Relaxed structures: P42/nmc HfO2(001) on Fm-3m GeTe(110)

6 cells of HfO2(001) on 3 of GeTe(110), with [100] along [1-1-2]; the film is strained by +2.1% and −3.7% in the plane and +0.7% along its normal. The learned potential PET-MAD placed the film on the substrate, for up to three pairs of terminations. DFT then relaxed up to 6 Å on each side of the interface, with the rest of the substrate held and the rest of the film rigid, and the same atoms of each slab alone.

The interface (33 Ge, 42 Hf, 84 O and 33 Te atoms), relaxed in r2SCAN+rVV10:
192
Lattice="4.2036 5.9447 0 -8.4071 5.9447 0 0 0 56" pbc="T T F"
Te 0.003 2.885 7.517
Te -4.201 8.83 7.517
Te 0.002 8.83 7.517
Ge 0.003 0.172 7.811
Ge -4.2 6.117 7.811
Ge 0.003 6.117 7.811
Ge -2.098 3.04 9.405
Ge 2.106 3.04 9.405
Ge -2.098 8.985 9.405
Te -6.303 5.878 9.647
Te -2.099 5.878 9.647
Te 2.104 5.878 9.647
Te 0 2.919 11.848
Te -4.204 8.864 11.848
Te 0 8.864 11.848
Ge 0.002 0.193 11.931
Ge -4.202 6.138 11.931
Ge 0.002 6.138 11.931
Ge -2.102 2.972 13.884
Ge 2.102 2.972 13.884
Te -6.305 5.945 13.884
Te -2.102 5.945 13.884
Te 2.102 5.945 13.884
Ge -2.102 8.917 13.884
Ge 0 0 15.985
Te -4.204 2.972 15.985
Te 0 2.972 15.985
Ge -4.204 5.945 15.985
Ge 0 5.945 15.985
Te -4.204 8.917 15.985
Ge -2.102 2.972 18.087
Ge 2.102 2.972 18.087
Te -6.305 5.945 18.087
Te -2.102 5.945 18.087
Te 2.102 5.945 18.087
Ge -2.102 8.917 18.087
Ge 0 0 20.189
Te -4.204 2.972 20.189
Te 0 2.972 20.189
Ge -4.204 5.945 20.189
Ge 0 5.945 20.189
Te -4.204 8.917 20.189
Ge -2.102 2.972 22.291
Ge 2.102 2.972 22.291
Te -6.305 5.945 22.291
Te -2.102 5.945 22.291
Te 2.102 5.945 22.291
Ge -2.102 8.917 22.291
Ge 0.075 0.231 24.324
Te -4.187 2.97 24.316
Te 0.053 2.967 24.345
Ge -4.234 6.158 24.268
Ge 0.008 6.154 24.317
Te -4.271 8.906 24.374
Te 2.053 5.943 26.444
Te -6.377 5.983 26.527
Ge -2.026 9.106 26.551
Ge -1.996 3.127 26.683
Te -1.962 5.957 26.674
Ge -6.207 9.022 26.66
Te -4.168 3.066 28.354
Ge 0.139 6.269 28.378
Ge -0.063 0.109 28.47
Te -4.011 8.866 28.602
Ge -4.226 6.07 28.691
Te -0.038 2.898 28.751
O -4.208 5.79 30.726
O -3.919 11.473 30.66
O -2.617 1.917 30.826
O -5.995 8.233 30.795
O -1.376 5.387 30.926
O -1.231 8.269 31.077
Hf -5.072 9.919 31.415
Hf -1.472 3.368 31.514
O 1.558 4.894 31.648
Hf 0.372 6.472 31.57
Hf -7.154 6.989 31.694
Hf -2.745 6.992 31.694
Hf -4.95 4.13 31.817
O -3.624 8.758 32.402
O -0.328 1.946 32.509
O -3.144 3.845 32.588
O -6.208 5.544 32.769
O -1.262 6.679 33.063
O -4.674 10.839 33.332
O -0.8 4.154 33.441
O -3.697 6.183 33.422
O 1.192 6.981 33.445
O -6.401 8.082 33.46
O -1.309 9.278 33.63
Hf -3.174 9.793 34.292
Hf 0.335 2.824 34.419
Hf -2.422 4.877 34.397
Hf 2.438 5.832 34.501
Hf -5.298 6.753 34.499
Hf -0.374 7.749 34.584
O 1.4 4.337 35.345
O -4.159 8.323 35.336
O -0.674 1.336 35.377
O -3.398 3.365 35.415
O -6.388 5.303 35.443
O -1.414 6.262 35.562
O -0.969 3.767 36.021
O -3.923 5.834 36
O 1.053 6.799 36.029
O -6.644 7.786 36.024
O -1.7 8.736 36.047
O -4.6 10.783 36.004
Hf -2.103 2.336 37.006
Hf -4.905 4.318 37.006
Hf -0.001 5.309 37.006
Hf -7.707 6.299 37.006
Hf -2.803 7.29 37.006
Hf -5.606 9.272 37.006
O -0.7 1.348 38.088
O -3.503 3.329 38.088
O 1.401 4.32 38.088
O -6.305 5.311 38.088
O -1.401 6.302 38.088
O -4.203 8.283 38.088
O -1.05 3.824 38.557
O -3.853 5.805 38.557
O 1.051 6.796 38.557
O -6.655 7.787 38.557
O -1.751 8.778 38.557
O -4.553 10.759 38.557
Hf 0.35 2.832 39.64
Hf -2.453 4.814 39.64
Hf 2.451 5.804 39.64
Hf -5.255 6.795 39.64
Hf -0.351 7.786 39.64
Hf -3.153 9.768 39.64
O -0.699 1.346 40.65
O -3.502 3.327 40.65
O 1.403 4.318 40.65
O -6.304 5.309 40.65
O -1.4 6.3 40.65
O -4.202 8.281 40.65
O -1.051 3.822 41.183
O -3.853 5.803 41.183
O 1.051 6.794 41.183
O -6.655 7.785 41.183
O -1.751 8.776 41.183
O -4.553 10.757 41.183
Hf -2.103 2.336 42.192
Hf -4.905 4.318 42.192
Hf -0.001 5.309 42.192
Hf -7.707 6.299 42.192
Hf -2.803 7.29 42.192
Hf -5.606 9.272 42.192
O -0.447 1.705 43.191
O -3.249 3.687 43.191
O 1.655 4.678 43.191
O -6.052 5.668 43.191
O -1.147 6.659 43.191
O -3.95 8.641 43.191
O -0.807 4.167 43.905
O -3.609 6.149 43.905
O 1.295 7.139 43.905
O -6.412 8.13 43.905
O -1.508 9.121 43.905
O -4.31 11.102 43.905
Hf 0.36 2.846 44.899
Hf -2.443 4.827 44.899
Hf 2.462 5.818 44.899
Hf -5.245 6.809 44.899
Hf -0.341 7.8 44.899
Hf -3.143 9.781 44.899
O -0.668 1.378 45.825
O -3.47 3.359 45.825
O 1.434 4.35 45.825
O -6.272 5.341 45.825
O -1.368 6.332 45.825
O -4.171 8.313 45.825
O -1.028 3.844 46.566
O -3.83 5.825 46.566
O 1.074 6.816 46.566
O -6.632 7.807 46.566
O -1.728 8.798 46.566
O -4.53 10.779 46.566
Hf -2.085 2.361 47.463
Hf -4.888 4.343 47.463
Hf 0.017 5.334 47.463
Hf -7.69 6.324 47.463
Hf -2.786 7.315 47.463
Hf -5.588 9.297 47.463
O -0.683 1.369 48.469
O -3.485 3.35 48.469
O 1.419 4.341 48.469
O -6.288 5.332 48.469
O -1.384 6.323 48.469
O -4.186 8.304 48.469

The strained slab of P42/nmc HfO2(001) alone (42 Hf and 84 O atoms), relaxed in r2SCAN+rVV10:
126
Lattice="4.2036 5.9447 0 -8.4071 5.9447 0 0 0 32" pbc="T T F"
O -0.599 4.863 7.154
O -3.847 5.835 7.239
O 1.505 7.834 7.153
O -5.825 8.567 7.154
O -1.739 8.804 7.239
O -3.722 11.538 7.155
Hf -1.534 3.338 8.017
Hf 0.567 6.311 8.017
Hf -6.949 7.175 8.018
Hf -4.848 10.148 8.018
Hf -4.908 4.322 8.134
Hf -2.805 7.294 8.134
O -0.22 2.026 8.777
O 1.88 4.999 8.778
O -3.172 3.876 9.076
O -5.907 5.806 9.084
O -1.071 6.846 9.079
O -3.802 8.78 9.081
O -0.819 4.189 9.868
O 1.283 7.164 9.868
O -6.388 8.132 9.87
O -4.288 11.103 9.87
O -3.465 6.358 9.956
O -1.363 9.33 9.956
Hf 0.362 2.851 10.813
Hf 2.463 5.824 10.813
Hf -2.443 4.854 10.876
Hf -5.224 6.82 10.879
Hf -0.341 7.825 10.877
Hf -3.122 9.792 10.878
O -0.677 1.383 11.744
O 1.425 4.355 11.744
O -3.456 3.367 11.849
O -1.355 6.338 11.85
O -6.287 5.368 11.852
O -4.185 8.341 11.851
O -1.015 3.838 12.417
O -3.841 5.825 12.419
O 1.087 6.81 12.417
O -6.657 7.827 12.417
O -1.738 8.797 12.419
O -4.555 10.8 12.418
Hf -2.086 2.364 13.403
Hf -4.889 4.345 13.403
Hf 0.016 5.336 13.403
Hf -7.691 6.327 13.403
Hf -2.787 7.318 13.403
Hf -5.589 9.299 13.403
O -0.684 1.375 14.485
O -3.486 3.357 14.485
O 1.418 4.347 14.485
O -6.289 5.338 14.485
O -1.384 6.329 14.485
O -4.187 8.311 14.485
O -1.034 3.851 14.955
O -3.836 5.833 14.955
O 1.068 6.824 14.955
O -6.639 7.814 14.955
O -1.734 8.805 14.955
O -4.537 10.787 14.955
Hf 0.366 2.859 16.038
Hf -2.436 4.841 16.038
Hf 2.468 5.832 16.038
Hf -5.238 6.823 16.038
Hf -0.334 7.813 16.038
Hf -3.137 9.795 16.038
O -0.683 1.373 17.047
O -3.485 3.355 17.047
O 1.419 4.346 17.047
O -6.287 5.336 17.047
O -1.383 6.327 17.047
O -4.186 8.309 17.047
O -1.034 3.849 17.58
O -3.836 5.831 17.58
O 1.068 6.822 17.58
O -6.639 7.812 17.58
O -1.734 8.803 17.58
O -4.537 10.785 17.58
Hf -2.086 2.364 18.589
Hf -4.889 4.345 18.589
Hf 0.016 5.336 18.589
Hf -7.691 6.327 18.589
Hf -2.787 7.318 18.589
Hf -5.589 9.299 18.589
O -0.43 1.733 19.588
O -3.233 3.714 19.588
O 1.672 4.705 19.588
O -6.035 5.696 19.588
O -1.131 6.687 19.588
O -3.933 8.668 19.588
O -0.79 4.194 20.302
O -3.593 6.176 20.302
O 1.311 7.167 20.302
O -6.395 8.158 20.302
O -1.491 9.149 20.302
O -4.293 11.13 20.302
Hf 0.376 2.873 21.297
Hf -2.426 4.855 21.297
Hf 2.478 5.845 21.297
Hf -5.228 6.836 21.297
Hf -0.324 7.827 21.297
Hf -3.127 9.809 21.297
O -0.651 1.405 22.223
O -3.453 3.387 22.223
O 1.451 4.378 22.223
O -6.256 5.368 22.223
O -1.352 6.359 22.223
O -4.154 8.341 22.223
O -1.011 3.871 22.964
O -3.813 5.853 22.964
O 1.091 6.844 22.964
O -6.616 7.834 22.964
O -1.711 8.825 22.964
O -4.514 10.807 22.964
Hf -2.069 2.389 23.86
Hf -4.871 4.37 23.86
Hf 0.033 5.361 23.86
Hf -7.673 6.352 23.86
Hf -2.769 7.343 23.86
Hf -5.572 9.324 23.86
O -0.666 1.396 24.867
O -3.469 3.378 24.867
O 1.435 4.369 24.867
O -6.271 5.359 24.867
O -1.367 6.35 24.867
O -4.17 8.332 24.867
